Relaxed surfaces of Ni3Ga2Si4 (Immm)

Miller indices refer to the conventional cell with roughly a = 3.8 Å, b = 11.6 Å, c = 5.5 Å. A slab's termination, or an adsorbate's site, needn't be the most stable one. Unless it was free, the lattice is the bulk crystal's, which may come from another functional.

A (101) slab (6 Ga, 9 Ni and 12 Si atoms), relaxed in RPBE:
27
Lattice="6.7981 0 0 -3.3994 5.8871 0 0 0 22.0007" pbc="T T F"
Ga 3.373 5.842 6.908
Si 3.389 1.956 7.111
Si -0.001 3.913 7.111
Ni 1.112 1.926 7.715
Ni 4.445 0.039 7.807
Ni -2.189 3.869 7.807
Ga 2.267 3.927 8.544
Si 5.648 1.933 8.587
Si -1.15 5.857 8.587
Ga 1.099 1.904 10.159
Si 4.521 3.922 10.163
Si 1.136 5.876 10.163
Ni 5.547 1.997 11
Ni 2.251 3.9 11
Ni -1.045 5.802 11
Ga 0.005 0.008 11.842
Si 3.367 1.923 11.838
Si -0.018 3.877 11.838
Si 5.653 1.942 13.413
Si -1.145 5.866 13.413
Ga 2.235 3.872 13.456
Ni 3.457 1.873 14.194
Ni -0.107 3.93 14.194
Ni 3.391 5.873 14.285
Si 4.504 3.886 14.89
Si 1.113 5.843 14.89
Ga 1.13 1.957 15.092

A (101) slab with H added as an adsorbate (6 Ga, 1 H, 9 Ni and 12 Si atoms), relaxed in RPBE with the first 15 atoms held:
28
Lattice="3.3987 5.8871 0 -6.7981 0 0 0 0 22.0007" pbc="T T F"
Ga 3.373 5.842 5.658
Si -3.409 1.956 5.861
Si -0.001 3.913 5.861
Ni 1.112 1.926 6.465
Ni -2.353 0.039 6.557
Ni -2.189 3.869 6.557
Si -1.15 1.933 7.337
Ga 2.267 3.927 7.294
Si -1.15 5.857 7.337
Ga 1.099 1.904 8.909
Si -2.278 3.922 8.913
Si 1.136 5.876 8.913
Ni -1.251 1.997 9.75
Ni 2.251 3.9 9.75
Ni -1.045 5.802 9.75
Ga -6.79 0.003 10.521
Si -3.435 1.937 10.497
Si -0.011 3.873 10.485
Si -1.113 1.95 12.173
Ga -4.512 3.886 12.214
Si -1.141 5.866 12.168
Ni -3.321 1.862 12.842
Ni -0.057 3.941 12.827
Ni -6.784 0.009 12.969
Si -2.265 3.885 13.566
Si 1.139 5.856 13.58
Ga -5.639 1.964 13.768
H -2.146 3.828 15.069

A (101) slab with H added as an adsorbate (6 Ga, 1 H, 9 Ni and 12 Si atoms), relaxed in RPBE with the first 15 atoms held:
28
Lattice="3.3987 5.8871 0 -6.7981 0 0 0 0 22.0007" pbc="T T F"
Ga 3.373 5.842 5.658
Si -3.409 1.956 5.861
Si -0.001 3.913 5.861
Ni 1.112 1.926 6.465
Ni -2.353 0.039 6.557
Ni -2.189 3.869 6.557
Si -1.15 1.933 7.337
Ga 2.267 3.927 7.294
Si -1.15 5.857 7.337
Ga 1.099 1.904 8.909
Si -2.278 3.922 8.913
Si 1.136 5.876 8.913
Ni -1.251 1.997 9.75
Ni 2.251 3.9 9.75
Ni -1.045 5.802 9.75
Si -3.431 1.932 10.544
Si -0.011 3.882 10.544
Ga 0.005 0.008 10.586
Si -1.15 1.931 12.142
Si -1.152 5.856 12.142
Ga 2.252 3.9 12.186
Ni -3.348 1.862 12.931
Ni -0.112 3.918 12.931
Ni 3.384 5.86 13.154
Si -2.283 3.841 13.601
Si 1.069 5.831 13.601
Ga 1.162 2.013 13.788
H 0.361 0.628 14.58

A (101) slab with CO added as an adsorbate (1 C, 6 Ga, 9 Ni, 1 O and 12 Si atoms), relaxed in RPBE with the first 15 atoms held:
29
Lattice="3.3987 5.8871 0 -6.7981 0 0 0 0 22.0007" pbc="T T F"
Ga 3.373 5.842 5.658
Si -3.409 1.956 5.861
Si -0.001 3.913 5.861
Ni 1.112 1.926 6.465
Ni -2.353 0.039 6.557
Ni -2.189 3.869 6.557
Si -1.15 1.933 7.337
Ga 2.267 3.927 7.294
Si -1.15 5.857 7.337
Ga 1.099 1.904 8.909
Si -2.278 3.922 8.913
Si 1.136 5.876 8.913
Ni -1.251 1.997 9.75
Ni 2.251 3.9 9.75
Ni -1.045 5.802 9.75
Si -3.437 1.939 10.522
Si -0.002 3.88 10.522
Ga 0.005 0.009 10.579
Si -1.13 1.909 12.14
Si -1.181 5.863 12.14
Ga 2.293 3.971 12.164
Ni -3.335 1.874 12.898
Ni -0.108 3.936 12.898
Ni -3.405 5.877 13.374
Si -2.253 3.8 13.577
Si 1.019 5.836 13.577
Ga 1.196 2.071 13.654
C -6.718 0.134 15.145
O -6.72 0.131 16.307

A (101) slab with CO added as an adsorbate (1 C, 6 Ga, 9 Ni, 1 O and 12 Si atoms), relaxed in RPBE with the first 15 atoms held:
29
Lattice="3.3987 5.8871 0 -6.7981 0 0 0 0 22.0007" pbc="T T F"
Ga 3.373 5.842 5.658
Si -3.409 1.956 5.861
Si -0.001 3.913 5.861
Ni 1.112 1.926 6.465
Ni -2.353 0.039 6.557
Ni -2.189 3.869 6.557
Si -1.15 1.933 7.337
Ga 2.267 3.927 7.294
Si -1.15 5.857 7.337
Ga 1.099 1.904 8.909
Si -2.278 3.922 8.913
Si 1.136 5.876 8.913
Ni -1.251 1.997 9.75
Ni 2.251 3.9 9.75
Ni -1.045 5.802 9.75
Si -3.439 1.941 10.515
Si 0.005 3.88 10.514
Ga -0.003 0.005 10.573
Si -1.128 1.928 12.143
Si -1.198 5.881 12.14
Ga 2.276 3.959 12.176
Ni -3.325 1.896 12.879
Ni -0.088 3.957 12.885
Ni -6.776 0.004 13.255
Si -2.242 3.859 13.586
Si 1.021 5.863 13.601
Ga -5.613 2.039 13.701
C -0.834 0.045 14.939
O -0.717 0.014 16.114
